Relaxed structures: Fm-3m Rb2S(111) on Fm-3m K2Se(111)

1 cell of Rb2S(111) on 1 of K2Se(111), with [01-1] along [10-1]; the film is strained by −1.1% and −1.1% in the plane and +1.1% along its normal. The learned potential PET-MAD placed the film on the substrate, for up to three pairs of terminations. DFT then relaxed up to 6 Å on each side of the interface, with the rest of the substrate held and the rest of the film rigid, and the same atoms of each slab alone.

The interface (10 K, 10 Rb, 5 S and 5 Se atoms), relaxed in r2SCAN+rVV10:
30
Lattice="5.3996 0 0 -2.6998 4.6761 0 0 0 56" pbc="T T F"
K 2.698 1.564 6.836
Se 0 3.121 7.912
K 0.005 0.008 9.043
K 0 3.117 11.231
Se 0 0 12.334
K 2.7 1.559 13.436
K 0 0 15.64
Se 2.7 1.559 16.742
K 0 3.117 17.845
K 2.7 1.559 20.049
Se 0 3.117 21.151
K -2.692 4.675 22.229
K 0.012 3.118 24.436
Se -2.696 4.674 25.513
K 2.702 1.557 26.689
Rb 2.685 4.66 28.892
S 2.682 1.544 29.937
Rb -0.021 3.094 31.065
Rb 2.668 1.503 33.287
S -0.037 3.061 34.41
Rb 2.662 4.62 35.55
Rb -0.037 3.061 37.774
S 2.662 4.62 38.915
Rb 2.663 1.502 40.056
Rb 2.663 4.619 42.279
S 2.663 1.502 43.42
Rb -0.037 3.061 44.561
Rb 2.66 1.505 46.77
S -0.048 3.07 47.955
Rb 2.657 4.624 49.164

The strained slab of Fm-3m Rb2S(111) alone (10 Rb and 5 S atoms), relaxed in r2SCAN+rVV10:
15
Lattice="5.3996 0 0 -2.6998 4.6761 0 0 0 33.6" pbc="T T F"
Rb 2.659 4.624 6.614
S 2.659 1.506 7.767
Rb -0.041 3.064 8.944
Rb 2.662 1.503 11.14
S -0.037 3.061 12.295
Rb 2.662 4.62 13.436
Rb -0.037 3.061 15.659
S 2.662 4.62 16.8
Rb 2.663 1.502 17.941
Rb 2.663 4.619 20.165
S 2.663 1.502 21.306
Rb -0.037 3.061 22.447
Rb 2.66 1.505 24.656
S -0.048 3.07 25.841
Rb 2.657 4.624 27.049
